Relaxed structures from a DFT study of these cases:
- an O vacancy with added 2 H near the interface of amorphous SiO2 on amorphous InGaZnO4
- an O vacancy near the interface of amorphous SiO2 on amorphous InGaZnO4

They can include metastable forms and reference structures, such as a clean host or a free molecule. Learned potentials proposed many of the starting structures, and made any amorphous part.

A periodic cell (Ga20H2In20O149Si35Zn20, charge +2), relaxed in r2SCAN:
246
Lattice="11 0 0 0 11 0 0 0 26.3236" pbc="T T T"
O 4.351 2.565 0.014
O 6.407 4.403 0.027
Si 9.344 9.989 0.097
O 7.657 9.907 0.16
O 9.855 0.46 0.339
O 6.872 1.81 0.345
O 1.433 7.633 0.502
Zn 8.949 2.043 0.608
Zn 0.272 5.945 0.641
Ga 6.35 0.114 0.734
H 2.229 2.762 0.837
In 5.205 5.93 0.797
O 2.47 10.906 0.86
O 9.322 5.983 1.058
O 6.516 7.506 1.063
O 9.917 8.984 1.265
In 8.443 7.563 1.931
Ga 0.759 8.657 2.036
O 8.879 3.219 2.138
O 0.815 4.782 2.184
In 1.922 1.154 2.331
O 5.968 10.734 2.463
O 4.291 5.381 2.558
Zn 4.521 9.409 2.793
Ga 10.479 3.661 2.859
Zn 2.566 4.407 2.932
O 2.616 8.491 2.865
O 5.877 2.832 3.082
O 0.706 10.301 3.08
O 0.279 2.037 3.206
O 10.826 7.458 3.174
Zn 7.746 2.472 3.464
O 3.466 10.982 3.47
O 2.966 2.627 3.552
Ga 5.535 4.521 3.731
O 8.011 8.524 3.713
Zn 3.543 7.044 3.827
O 6.968 5.651 3.928
Zn 7.319 10.287 3.879
In 5.028 1.222 4.07
O 8.475 0.814 4.212
Zn 0.497 5.938 4.188
Ga 2.144 9.891 4.196
O 5.025 8.195 4.306
O 10.191 4.467 4.548
In 10.556 0.639 4.628
O 2.393 5.689 4.554
In 9.799 8.231 4.836
Zn 6.731 7.38 4.953
Ga 2.521 2.191 5.32
O 6.096 10.862 5.296
O 1.652 0.577 5.406
O 4.727 4.584 5.4
O 7.181 3.092 5.503
In 8.248 4.91 5.479
O 2.549 8.997 5.713
O 10.565 9.849 5.746
O 4.243 1.911 5.946
O 8.555 6.932 5.897
O 0.173 6.957 6.027
Zn 4.97 9.306 6.023
Ga 3.103 4.987 6.236
O 10.044 1.832 6.313
O 1.797 3.569 6.336
In 7.882 1.247 6.384
Zn 10.795 3.617 6.391
Ga 5.553 3.5 6.728
Ga 1.718 7.675 6.672
O 6.194 7.939 6.952
O 9.412 4.754 7.3
O 2.91 6.449 7.284
In 1.955 10.539 7.296
O 8.142 10.477 7.416
Ga 9.944 6.596 7.488
O 6.096 1.838 7.626
O 6.609 4.901 7.567
Zn 10.007 9.864 7.647
O 4.162 10.145 7.587
Ga 4.486 0.951 7.738
O 3.956 3.982 7.876
Ga 7.498 8.828 7.916
O 2.71 1.326 8.145
O 9.216 8.127 8.248
O 1.492 8.666 8.239
Zn 10.306 1.671 8.41
O 8.446 2.227 8.45
Ga 2.348 3.087 8.45
Zn 5.684 6.592 8.388
O 0.278 0.023 8.479
Ga 7.911 4.029 8.631
O 0.359 6.148 8.713
O 0.504 3.262 8.758
Ga 6.774 1.491 9.432
In 2.261 6.949 9.412
O 4.309 7.614 9.431
O 6.83 9.102 9.619
O 4.988 0.706 9.687
Ga 10.737 4.703 9.66
In 4.736 9.586 9.806
O 6.579 3.327 9.913
Zn 4.795 4.102 9.877
O 8.907 4.958 9.898
Zn 0.87 9.676 10.05
O 3.095 3.043 10.226
O 6.255 6.116 10.393
O 3.444 5.555 10.569
O 2.804 10.136 10.729
O 7.629 0.716 10.846
O 10.27 10.392 10.866
In 3.088 1.143 10.998
In 8.326 9.673 10.965
O 1.357 8.009 11.068
Ga 7.899 5.865 11.223
O 0.498 5.009 11.311
Ga 4.753 6.721 11.316
O 9.73 2.558 11.409
Zn 2.308 4.258 11.529
O 8.936 7.318 11.669
Ga 10.543 0.948 11.865
In 7.71 2.635 11.864
O 1.24 1.665 11.968
O 4.758 8.523 11.974
O 5.659 2.52 12.309
In 0.121 6.937 12.363
Zn 10.524 3.883 12.617
O 7.589 4.647 12.569
In 2.681 8.951 12.721
O 7.586 9.508 12.893
O 4.557 5.73 13.038
O 3.56 1.118 13.057
O 9.892 0.093 13.43
O 2.438 4.187 13.45
O 2.183 6.889 13.352
Si 5.075 1.541 13.504
Ga 5.751 9.204 13.498
O 5.905 0.147 13.614
Zn 8.508 7.902 13.568
O 10.267 5.535 13.684
O 10.403 8.432 13.691
O 1.355 10.215 13.699
Zn 7.877 0.203 13.922
In 5.936 4.225 13.89
Si 3.104 5.645 13.865
In 1.874 2.059 14.019
O 8.187 2.133 14.038
O 10.827 2.717 14.125
Si 10.834 9.93 14.131
O 6.586 7.705 14.32
O 4.064 9.218 14.452
O 5.077 2.533 14.75
Si 9.449 2.597 14.985
Si 9.759 5.503 15.224
O 3.42 5.686 15.445
O 8.631 6.692 15.378
O 9.084 4.075 15.548
O 6.364 5.283 15.528
Si 6.971 6.733 15.577
O 10.435 10.082 15.71
O 2.013 2.029 16.006
Si 4.043 9.687 16.026
O 9.732 1.607 16.227
O 10.991 5.754 16.222
O 5.41 10.533 16.218
O 7.925 10.805 16.305
O 2.761 10.555 16.438
Si 9.53 0.056 16.622
O 4.412 3.739 16.944
Si 3.599 5.107 16.954
O 6.607 7.441 16.975
O 4.156 8.441 17.031
Si 6.542 0.177 17.144
Si 2.458 1.003 17.142
O 6.317 1.768 17.292
O 2.113 4.872 17.571
Si 0.621 5.479 17.675
Si 4.984 2.544 17.837
Si 5.217 7.505 17.81
O 4.437 6.103 17.925
O 3.797 1.448 17.967
O 9.865 10.805 18.169
O 1.298 0.823 18.263
O 0.708 6.922 18.405
O 10.669 4.498 18.55
O 6.59 10.518 18.62
Si 10.931 0.633 19.08
O 5.709 8.097 19.242
O 5.431 3.19 19.262
O 10.196 2.035 19.42
O 2.725 8.202 19.598
Si 10.484 3.554 19.842
Si 1.397 7.294 19.799
Si 5.962 9.61 19.793
O 4.478 10.096 20.269
O 0.205 10.834 20.452
Si 4.883 3.863 20.603
O 1.835 5.951 20.584
O 3.291 3.669 20.689
O 0.374 8.182 20.689
O 0.802 3.534 20.764
O 9.31 4.118 20.835
O 5.122 5.464 20.754
Si 3.459 8.973 20.826
O 6.882 9.659 21.116
Si 2.006 4.476 21.2
Si 0.698 9.617 21.375
O 4.236 7.855 21.719
O 2.296 9.709 21.687
O 5.566 3.131 21.861
Si 5.098 6.519 21.974
O 6.652 6.848 22.257
Si 9.091 3.841 22.408
O 8.044 2.639 22.611
Si 6.873 10.221 22.645
O 6.224 0.709 22.688
Si 6.489 2.283 22.843
O 2.098 4.677 22.819
O 10.95 9.672 22.798
O 9.04 7.802 22.948
O 8.433 10.382 23.078
O 10.473 3.501 23.177
O 8.497 5.177 23.193
Si 7.897 6.709 23.234
O 4.457 5.814 23.32
Si 9.543 9.275 23.444
O 6.118 9.243 23.672
Si 2.995 5.428 23.916
H 2.257 0.969 24.28
O 6.082 2.762 24.339
O 2.277 6.779 24.469
Si 10.844 3.688 24.747
O 7.445 6.78 24.819
O 2.975 1.107 24.921
O 9.752 9.248 25.044
O 1.194 2.83 25.086
O 2.713 9.356 25.134
O 3.204 4.394 25.188
O 10.904 5.236 25.213
O 9.42 3.249 25.509
In 6.191 8.477 25.517
Si 2.763 2.87 25.729
In 8.491 5.135 25.724
Si 2.607 7.809 25.667
Si 5.885 2.893 25.915
Si 3.308 10.674 25.868
O 4.91 10.443 26.087
O 4.152 7.449 26.152

A periodic cell (Ga20H2In20O149Si35Zn20, charge +2), relaxed in r2SCAN:
246
Lattice="11 0 0 0 11 0 0 0 26.3236" pbc="T T T"
Si 9.327 9.974 0.125
O 7.634 9.842 0.194
O 6.872 1.844 0.351
O 9.754 0.448 0.471
O 4.672 3.514 0.457
O 1.482 7.574 0.493
Zn 8.941 2.1 0.633
H 2.317 2.776 0.59
Zn 0.386 5.841 0.582
O 2.245 0.115 0.653
In 5.229 5.637 0.714
Ga 6.409 0.132 0.755
O 9.472 5.995 0.992
O 6.534 7.296 1.05
O 9.935 8.92 1.233
In 8.452 7.472 1.914
Ga 0.767 8.588 2.013
O 0.921 4.685 2.123
O 8.931 3.241 2.184
In 1.921 1.08 2.379
O 6.061 10.738 2.491
O 4.375 5.417 2.625
O 2.679 8.447 2.821
Zn 4.647 9.361 2.799
Ga 10.556 3.645 2.869
Zn 2.68 4.382 2.908
O 0.753 10.233 3.071
O 0.3 1.997 3.227
O 5.961 2.813 3.151
O 10.884 7.404 3.182
O 3.517 10.928 3.375
Zn 7.824 2.451 3.512
O 3.004 2.577 3.527
O 8.069 8.487 3.691
Ga 5.609 4.515 3.752
Zn 3.632 6.994 3.756
O 7.058 5.631 3.947
Zn 7.39 10.256 3.91
In 5.067 1.183 4.058
Ga 2.223 9.809 4.149
Zn 0.579 5.919 4.225
O 8.531 0.789 4.263
O 5.085 8.173 4.316
O 10.281 4.452 4.56
O 2.459 5.662 4.556
In 10.61 0.612 4.668
In 9.855 8.211 4.821
Zn 6.79 7.359 4.962
Ga 2.572 2.175 5.313
O 6.129 10.826 5.299
O 1.721 0.547 5.37
O 4.798 4.567 5.422
In 8.335 4.897 5.485
O 7.265 3.088 5.554
O 2.607 8.978 5.702
O 10.614 9.818 5.764
O 4.291 1.881 5.934
O 8.619 6.925 5.911
O 0.229 6.947 6.036
Zn 5.013 9.279 6.033
Ga 3.165 4.972 6.234
O 10.111 1.816 6.345
O 1.858 3.55 6.338
In 7.939 1.236 6.415
Zn 10.859 3.601 6.426
Ga 5.62 3.49 6.746
Ga 1.784 7.656 6.67
O 6.239 7.915 6.96
O 9.468 4.744 7.318
O 2.961 6.425 7.296
In 1.992 10.523 7.274
O 8.187 10.458 7.432
Ga 9.99 6.595 7.492
O 6.137 1.816 7.636
O 6.652 4.892 7.605
O 4.199 10.126 7.592
Ga 4.522 0.934 7.729
Zn 10.05 9.838 7.666
O 4.01 3.958 7.888
Ga 7.536 8.81 7.926
O 2.745 1.311 8.128
O 1.542 8.653 8.232
O 9.253 8.112 8.273
Zn 10.353 1.652 8.435
Ga 2.395 3.071 8.45
Zn 5.717 6.579 8.404
O 0.327 0.003 8.484
O 8.489 2.208 8.472
Ga 7.952 4.01 8.651
O 0.397 6.144 8.723
O 0.548 3.255 8.755
Ga 6.802 1.467 9.447
In 2.294 6.939 9.419
O 4.338 7.602 9.445
O 6.852 9.085 9.622
O 5.012 0.692 9.691
Ga 10.772 4.695 9.657
In 4.759 9.575 9.808
O 6.613 3.303 9.931
Zn 4.832 4.093 9.879
O 8.941 4.943 9.919
Zn 0.908 9.669 10.05
O 3.127 3.028 10.233
O 6.271 6.094 10.412
O 3.471 5.543 10.579
O 2.831 10.125 10.744
O 7.646 0.69 10.868
O 10.29 10.37 10.859
In 3.121 1.131 11.01
In 8.35 9.638 10.972
O 1.381 7.998 11.076
Ga 7.919 5.851 11.235
O 0.529 4.995 11.311
Ga 4.771 6.708 11.335
O 9.744 2.534 11.405
Zn 2.339 4.247 11.533
O 8.94 7.32 11.666
Ga 10.558 0.924 11.859
In 7.722 2.626 11.871
O 1.256 1.641 11.964
O 4.769 8.507 11.994
O 5.673 2.509 12.337
In 0.136 6.924 12.361
Zn 10.545 3.86 12.599
O 7.591 4.637 12.58
In 2.692 8.938 12.738
O 7.588 9.489 12.897
O 3.576 1.108 13.073
O 4.559 5.722 13.065
O 9.903 0.072 13.425
O 2.185 6.876 13.377
Si 5.087 1.535 13.535
O 2.442 4.175 13.455
Ga 5.756 9.195 13.515
O 5.916 0.138 13.643
O 10.223 5.518 13.637
Zn 8.508 7.884 13.577
O 10.406 8.41 13.691
O 1.358 10.192 13.719
Zn 7.889 0.191 13.892
In 5.942 4.218 13.906
Si 3.104 5.63 13.89
In 1.883 2.051 14.011
O 8.198 2.114 14.033
O 10.837 2.707 14.12
Si 10.833 9.907 14.139
O 6.586 7.703 14.349
O 4.072 9.22 14.469
O 5.083 2.53 14.781
Si 9.459 2.578 14.978
Si 9.745 5.482 15.186
O 8.625 6.671 15.379
O 9.084 4.055 15.537
O 6.354 5.274 15.55
O 3.41 5.649 15.475
Si 6.966 6.722 15.599
O 10.402 10.052 15.711
O 2.064 2.045 15.992
Si 4.044 9.692 16.043
O 0.014 5.741 16.132
O 9.742 1.582 16.214
O 5.396 10.555 16.254
O 2.748 10.546 16.444
O 7.909 10.805 16.355
Si 9.518 0.038 16.632
O 4.372 3.739 17.05
Si 3.565 5.114 17.004
O 6.614 7.422 17.006
O 4.17 8.442 17.041
Si 2.463 1.006 17.13
Si 6.53 0.185 17.19
O 6.308 1.778 17.353
O 2.062 4.949 17.615
Si 0.567 5.567 17.629
Si 5.219 7.505 17.833
Si 4.963 2.526 17.907
O 3.79 1.413 17.991
O 4.421 6.114 17.958
O 1.277 0.871 18.223
O 9.877 10.802 18.178
O 0.61 7.066 18.254
O 10.553 4.646 18.512
O 6.569 10.521 18.669
Si 10.91 0.722 19.038
O 10.128 2.122 19.254
O 5.7 8.097 19.271
O 5.385 3.106 19.375
O 2.643 8.266 19.532
Si 10.341 3.629 19.749
Si 1.242 7.461 19.671
Si 5.93 9.611 19.835
O 4.434 10.082 20.283
O 0.214 0.054 20.472
O 3.141 3.917 20.454
O 1.552 6.097 20.472
O 0.242 8.407 20.523
Si 4.737 3.872 20.62
O 0.644 3.633 20.691
O 9.095 4.069 20.727
O 5.21 5.416 20.799
Si 3.385 8.968 20.795
Si 1.832 4.63 21.041
O 6.813 9.666 21.187
Si 0.64 9.764 21.329
O 4.125 7.797 21.663
O 2.234 9.71 21.663
O 5.088 3.072 21.991
Si 5.059 6.518 21.968
Si 8.878 3.922 22.316
O 6.571 6.957 22.304
O 1.955 4.825 22.646
O 6.103 0.749 22.653
O 7.637 2.954 22.683
O 10.885 9.82 22.745
Si 6.788 10.274 22.701
O 8.996 7.988 22.826
Si 6.171 2.327 22.904
O 10.235 3.417 23.04
O 8.563 5.362 23.059
O 8.345 10.522 23.123
Si 7.904 6.863 23.168
O 4.396 5.775 23.285
Si 9.493 9.427 23.419
Si 2.903 5.393 23.796
O 6.051 9.345 23.788
O 5.654 2.524 24.471
O 2.273 6.714 24.505
H 4.226 1.592 24.64
Si 10.661 3.519 24.598
O 7.586 6.933 24.771
O 0.923 2.514 24.87
O 3.014 4.139 24.859
O 3.331 1.313 25.008
O 9.742 9.348 25.014
O 10.946 5.037 25.136
O 2.799 9.331 25.191
Si 2.402 2.773 25.449
O 9.29 3.18 25.416
In 8.683 5.262 25.587
In 6.189 8.389 25.572
Si 2.679 7.756 25.679
Si 3.308 10.707 25.891
Si 5.998 3.069 25.992
O 6.801 4.492 26.007
O 4.207 7.322 26.134
O 4.868 10.472 26.257

A periodic cell (Ga20H2In20O149Si35Zn20, charge +2), relaxed in r2SCAN:
246
Lattice="11 0 0 0 11 0 0 0 26.3236" pbc="T T T"
Si 9.223 9.967 0.023
O 9.721 0.566 0.138
O 7.577 10.065 0.059
O 6.659 1.934 0.413
H 2.217 2.517 0.472
O 1.48 7.522 0.524
Zn 8.659 2.261 0.627
O 4.502 3.729 0.575
Zn 0.389 5.778 0.575
Ga 6.227 0.188 0.718
O 2.131 10.721 0.72
In 5.334 5.858 0.908
O 9.475 6.047 0.945
O 6.565 7.551 1.13
O 9.825 9.11 1.24
In 8.546 7.532 1.94
O 1.09 4.601 2.047
Ga 0.976 8.553 2.054
O 9.026 3.202 2.211
Zn 3.019 4.022 2.153
In 1.994 0.945 2.323
O 6.117 10.737 2.468
O 4.379 5.411 2.707
Ga 10.71 3.567 2.837
O 2.783 8.403 2.837
Zn 4.743 9.301 2.766
O 0.359 1.883 3.14
O 6.01 2.81 3.149
O 10.943 7.37 3.109
O 0.815 10.147 3.117
O 3.604 10.868 3.349
O 3.076 2.506 3.39
Zn 7.879 2.468 3.562
O 8.162 8.496 3.723
Ga 5.646 4.491 3.804
Zn 3.719 6.968 3.837
O 7.098 5.611 3.917
Zn 7.462 10.254 3.894
In 5.13 1.148 4.04
Zn 0.736 5.868 4.141
O 8.601 0.785 4.245
Ga 2.32 9.795 4.181
O 5.192 8.165 4.311
O 10.406 4.432 4.486
In 10.678 0.587 4.678
In 9.965 8.17 4.817
O 2.47 6.035 4.907
Zn 6.872 7.348 4.979
Ga 2.63 2.187 5.215
O 1.8 0.535 5.329
O 6.209 10.822 5.29
O 4.821 4.552 5.446
In 8.451 4.886 5.414
O 7.339 3.096 5.541
O 2.713 8.957 5.719
O 10.684 9.8 5.764
O 4.329 1.87 5.882
O 8.658 6.905 5.877
Zn 5.082 9.272 6.032
O 0.248 6.934 6.056
O 1.905 3.547 6.241
O 10.162 1.812 6.328
Ga 3.214 4.956 6.312
In 7.985 1.212 6.408
Zn 10.931 3.592 6.447
Ga 1.917 7.515 6.569
Ga 5.67 3.483 6.755
O 6.276 7.9 6.974
O 9.505 4.726 7.285
In 2.038 10.46 7.256
O 3.066 6.379 7.444
O 8.253 10.434 7.42
Ga 10.047 6.578 7.502
O 6.172 1.8 7.61
O 6.661 4.88 7.625
O 4.266 10.12 7.59
Ga 4.546 0.935 7.705
Zn 10.115 9.771 7.659
O 4.036 3.885 7.894
Ga 7.573 8.802 7.931
O 2.766 1.277 8.095
O 1.567 8.588 8.155
O 9.275 8.077 8.278
Zn 10.383 1.61 8.413
Zn 5.706 6.587 8.412
O 8.521 2.192 8.456
Ga 2.429 3.019 8.478
O 0.373 10.97 8.47
Ga 7.984 4 8.632
O 0.58 3.235 8.719
O 0.422 6.107 8.739
Ga 6.828 1.456 9.439
In 2.307 6.953 9.422
O 4.364 7.624 9.501
O 6.881 9.097 9.62
O 5.034 0.707 9.682
Ga 10.8 4.66 9.666
In 4.791 9.594 9.812
O 6.643 3.288 9.922
Zn 4.861 4.094 9.892
O 8.966 4.93 9.905
Zn 0.938 9.669 10.032
O 3.146 3.013 10.25
O 6.279 6.081 10.413
O 3.498 5.536 10.581
O 2.853 10.126 10.75
O 10.312 10.374 10.839
O 7.666 0.687 10.87
In 3.151 1.125 11.042
In 8.378 9.63 10.972
O 1.386 8.006 11.075
Ga 7.935 5.845 11.218
O 0.548 4.978 11.32
Ga 4.783 6.721 11.338
O 9.758 2.537 11.395
Zn 2.369 4.257 11.542
O 8.948 7.317 11.66
Ga 10.571 0.925 11.844
In 7.728 2.631 11.857
O 1.271 1.635 11.97
O 4.776 8.511 12.027
O 5.677 2.509 12.337
In 0.139 6.921 12.353
Zn 10.549 3.858 12.602
O 7.599 4.639 12.573
In 2.697 8.936 12.751
O 7.585 9.479 12.884
O 3.587 1.117 13.104
O 4.569 5.733 13.08
O 9.909 0.07 13.404
O 2.186 6.874 13.378
O 2.457 4.178 13.466
Ga 5.753 9.203 13.541
O 5.923 0.141 13.646
Si 5.103 1.546 13.55
O 10.204 5.52 13.623
Zn 8.505 7.88 13.579
O 10.402 8.406 13.683
O 1.356 10.183 13.736
Zn 7.898 0.193 13.832
In 5.961 4.235 13.912
Si 3.113 5.635 13.901
In 1.881 2.06 14.013
O 8.199 2.108 14.012
O 10.835 2.707 14.126
Si 10.825 9.903 14.136
O 6.601 7.74 14.399
O 4.062 9.224 14.498
O 5.118 2.546 14.792
Si 9.45 2.572 14.971
Si 9.736 5.473 15.174
O 8.631 6.67 15.398
O 9.063 4.05 15.521
O 3.406 5.664 15.489
O 6.347 5.298 15.561
Si 6.974 6.738 15.634
O 10.353 10.045 15.698
O 2.067 2.048 15.99
O 0.024 5.702 16.102
Si 4.028 9.71 16.067
O 9.717 1.573 16.207
O 5.355 10.615 16.252
O 7.873 10.805 16.401
O 2.713 10.538 16.479
Si 9.483 0.031 16.634
Si 3.56 5.133 17.02
Si 2.438 1.013 17.139
O 4.359 3.754 17.075
O 6.629 7.42 17.054
O 4.199 8.479 17.085
Si 6.491 0.207 17.21
O 6.289 1.802 17.387
O 2.055 4.97 17.631
Si 0.548 5.556 17.611
Si 4.933 2.532 17.932
Si 5.23 7.519 17.872
O 3.763 1.416 18.002
O 4.417 6.134 17.974
O 1.237 0.925 18.222
O 0.55 7.064 18.217
O 9.868 10.797 18.174
O 10.529 4.633 18.486
O 6.473 10.536 18.687
Si 10.87 0.75 19.03
O 10.043 2.127 19.247
O 5.693 8.103 19.326
O 5.318 3.083 19.42
O 2.578 8.216 19.544
Si 1.15 7.455 19.649
Si 10.276 3.637 19.732
Si 5.856 9.636 19.87
O 4.343 10.034 20.321
O 3.055 3.959 20.436
O 0.189 0.089 20.466
O 1.389 6.09 20.472
O 0.148 8.437 20.459
O 0.569 3.603 20.688
Si 4.643 3.844 20.651
O 9.038 4.13 20.698
O 5.159 5.374 20.836
Si 3.303 8.909 20.82
Si 1.732 4.632 21.034
O 6.726 9.808 21.224
Si 0.571 9.768 21.292
O 4.002 7.722 21.706
O 2.146 9.659 21.673
O 4.917 3.033 22.03
Si 4.948 6.453 22.013
Si 8.766 3.955 22.276
O 6.441 6.951 22.352
O 7.494 3.022 22.575
O 1.843 4.832 22.637
O 10.785 9.816 22.695
O 8.866 7.997 22.805
Si 6.701 10.361 22.758
O 6.034 0.831 22.894
Si 6.045 2.431 22.999
O 10.105 3.403 23.015
O 8.477 5.384 23.078
Si 7.785 6.874 23.188
O 8.276 10.559 23.162
O 4.31 5.655 23.314
Si 9.399 9.426 23.365
Si 2.841 5.181 23.83
O 5.988 9.34 23.771
O 5.678 2.888 24.528
Si 10.5 3.467 24.577
O 2.863 3.79 24.712
O 2.274 6.436 24.703
O 7.484 6.952 24.801
O 0.64 2.331 24.915
O 3.007 1.013 24.968
O 9.705 9.32 24.964
O 2.756 9.168 25.098
O 10.85 4.945 25.154
Si 2.236 2.42 25.289
O 9.08 3.177 25.349
In 8.609 5.299 25.582
In 6.095 8.484 25.582
Si 2.677 7.646 25.701
Si 3.16 10.591 25.812
H 10.449 0.837 25.876
Si 5.828 3.233 26.094
O 4.228 7.331 26.18
O 6.769 4.572 26.32
O 4.745 10.385 26.275

A periodic cell (Ga20H2In20O149Si35Zn20), relaxed in r2SCAN:
246
Lattice="11 0 0 0 11 0 0 0 26.3236" pbc="T T T"
Si 9.319 10.055 0.011
O 9.783 0.568 0.052
O 7.655 9.899 0.201
O 4.46 2.559 0.303
O 6.351 4.402 0.26
O 6.936 1.783 0.351
Zn 8.923 2.202 0.386
Zn 0.427 5.859 0.435
O 1.575 7.605 0.513
H 2.09 2.61 0.571
Ga 6.324 0.108 0.733
O 7.005 7.2 0.822
O 2.381 10.724 0.86
O 9.566 6.042 0.98
O 10.032 9.155 1.196
In 5.098 7.119 1.68
O 8.995 3.238 2.045
In 8.742 7.62 1.961
Ga 0.804 8.683 2.002
O 0.919 4.83 2.193
In 1.977 1.076 2.301
O 6.072 10.89 2.531
O 4.318 5.404 2.672
Ga 10.577 3.686 2.795
Zn 4.712 9.355 2.819
Zn 2.667 4.403 2.919
O 10.681 7.516 3.139
O 2.31 8.324 3.12
O 0.716 10.363 3.115
O 0.383 2.08 3.2
O 5.959 2.827 3.176
Zn 7.806 2.413 3.251
O 3.047 2.562 3.522
O 3.547 10.839 3.478
Ga 5.573 4.531 3.727
O 8.017 8.532 3.721
Zn 7.407 10.32 3.874
O 6.992 5.673 3.974
Zn 0.552 6.016 4.046
Zn 3.535 7.086 4.005
In 5.059 1.193 4.08
O 8.539 0.877 4.183
Ga 2.15 9.855 4.225
O 10.256 4.499 4.502
In 10.611 0.685 4.604
O 2.373 5.666 4.63
O 5.01 8.212 4.601
In 9.792 8.262 4.888
Zn 6.749 7.383 5.019
Ga 2.561 2.188 5.293
O 1.672 0.593 5.43
O 4.751 4.554 5.432
In 8.332 4.9 5.42
O 6.232 10.909 5.358
O 7.221 3.145 5.63
O 2.49 9.062 5.821
O 10.446 9.932 5.776
O 8.571 6.922 5.934
O 4.248 1.846 5.971
O 0.18 7.005 6.037
Zn 5.082 9.367 6.147
O 10.072 1.87 6.307
Zn 10.842 3.652 6.317
Ga 3.127 4.978 6.259
In 7.895 1.248 6.354
O 1.839 3.53 6.374
Ga 1.722 7.679 6.724
Ga 5.632 3.541 6.756
O 6.278 7.971 7.079
O 9.457 4.761 7.303
O 2.909 6.437 7.328
In 1.993 10.565 7.325
Ga 9.952 6.617 7.484
O 8.124 10.592 7.63
O 6.123 1.867 7.667
O 6.609 4.935 7.683
Zn 10.009 9.94 7.683
O 4.216 10.166 7.661
Ga 4.524 0.981 7.771
O 3.99 3.975 7.911
Ga 7.555 8.876 8.017
O 2.757 1.31 8.265
O 9.276 8.172 8.27
O 1.542 8.679 8.312
Zn 10.357 1.719 8.363
O 0.317 0.06 8.5
O 8.498 2.252 8.477
Ga 2.388 3.088 8.467
Zn 5.754 6.615 8.453
Ga 7.958 4.041 8.64
O 0.373 6.186 8.733
O 0.559 3.272 8.809
Ga 6.872 1.466 9.421
In 2.307 6.942 9.433
O 4.352 7.619 9.482
O 5.064 0.704 9.739
Ga 10.776 4.724 9.656
O 6.871 9.06 9.727
In 4.783 9.595 9.832
Zn 4.857 4.094 9.866
O 8.947 4.963 9.927
O 6.642 3.305 9.958
Zn 0.922 9.655 10.048
O 3.153 3.055 10.26
O 6.29 6.102 10.456
O 3.48 5.56 10.601
O 2.848 10.129 10.771
O 7.692 0.707 10.883
O 10.33 10.358 10.889
In 3.137 1.142 10.98
In 8.383 9.664 11.01
O 1.413 7.999 11.111
O 0.544 5.007 11.318
Ga 7.939 5.856 11.257
Ga 4.783 6.72 11.346
O 9.764 2.546 11.428
Zn 2.356 4.258 11.548
O 8.973 7.315 11.695
Ga 10.582 0.936 11.849
In 7.738 2.647 11.856
O 1.278 1.65 11.97
O 4.793 8.511 12.019
O 5.701 2.532 12.364
In 0.162 6.92 12.371
Zn 10.578 3.859 12.608
O 7.627 4.644 12.609
In 2.715 8.944 12.737
O 7.627 9.493 12.94
O 3.596 1.114 13.06
O 4.586 5.718 13.075
O 9.931 0.086 13.425
O 2.212 6.878 13.405
Si 5.101 1.536 13.534
O 2.462 4.178 13.476
Ga 5.789 9.19 13.524
O 5.933 0.14 13.621
Zn 8.546 7.88 13.594
O 10.261 5.511 13.654
O 10.442 8.417 13.692
O 1.39 10.206 13.73
Zn 7.907 0.212 13.895
In 5.963 4.21 13.915
Si 3.135 5.63 13.902
In 1.908 2.036 14.015
O 8.222 2.125 14.052
O 10.868 2.709 14.14
Si 10.861 9.918 14.131
O 6.621 7.69 14.363
O 4.104 9.188 14.477
O 5.088 2.518 14.791
Si 9.489 2.575 14.994
Si 9.793 5.476 15.202
O 8.671 6.665 15.392
O 3.473 5.649 15.48
O 9.129 4.053 15.565
O 6.402 5.261 15.559
Si 7.011 6.71 15.608
O 10.424 10.046 15.701
O 2.059 1.997 16.004
Si 4.089 9.671 16.043
O 0.069 5.739 16.135
O 9.765 1.568 16.224
O 5.424 10.566 16.211
O 7.931 10.797 16.348
O 2.783 10.509 16.434
Si 9.539 0.021 16.629
Si 3.629 5.111 17.007
O 6.676 7.412 17.018
Si 2.492 0.96 17.133
O 4.413 3.725 17.051
O 4.245 8.446 17.066
Si 6.546 0.181 17.173
O 6.337 1.773 17.343
O 2.129 4.955 17.607
Si 0.621 5.53 17.631
Si 4.991 2.51 17.915
Si 5.288 7.496 17.856
O 3.823 1.389 17.973
O 4.493 6.104 17.954
O 1.332 0.757 18.239
O 9.903 10.739 18.163
O 0.611 7.005 18.302
O 10.649 4.541 18.463
O 6.54 10.501 18.634
Si 10.95 0.635 19.035
O 10.204 2.048 19.201
O 5.764 8.078 19.294
O 5.403 3.074 19.383
O 2.637 8.197 19.549
Si 10.417 3.547 19.718
Si 1.248 7.378 19.727
Si 5.941 9.608 19.84
O 4.429 10.015 20.284
O 3.145 3.856 20.424
O 1.547 6.013 20.521
O 0.201 10.969 20.473
Si 4.737 3.832 20.636
O 9.148 3.989 20.612
O 0.247 8.331 20.569
O 0.681 3.545 20.709
O 5.177 5.386 20.784
Si 3.379 8.909 20.814
Si 1.861 4.544 21.099
O 6.858 9.78 21.143
Si 0.644 9.7 21.356
O 4.055 7.724 21.69
O 2.236 9.682 21.659
O 5.079 3.049 22.002
Si 5.02 6.459 21.987
Si 8.879 3.929 22.206
O 6.502 7.021 22.213
O 7.67 2.906 22.476
O 6.121 0.793 22.737
O 2.035 4.715 22.689
O 8.502 5.409 22.7
Si 6.834 10.346 22.679
O 8.918 8.001 22.753
O 10.895 9.759 22.769
Si 6.216 2.383 22.921
Si 7.857 6.823 23.04
O 10.182 3.51 23.06
O 8.402 10.57 23.08
O 4.423 5.673 23.295
Si 9.463 9.39 23.38
O 6.125 9.343 23.695
Si 2.96 5.237 23.895
O 5.928 2.803 24.456
Si 10.504 3.704 24.65
O 2.387 6.599 24.581
O 7.474 6.808 24.62
O 3.082 3.95 24.913
O 3.05 1.087 25.046
O 9.652 9.237 24.977
O 0.42 2.427 25.138
O 0.264 5.025 25.08
O 2.752 9.305 25.076
H 0.024 1.544 25.193
O 9.027 3.637 25.401
In 6.252 8.39 25.451
Si 2.74 7.768 25.647
Si 3.076 2.567 25.75
Si 3.28 10.654 25.841
Si 5.943 2.96 26.066
In 8.045 5.407 26.095
O 4.316 7.468 26.052
O 4.886 10.403 26.159
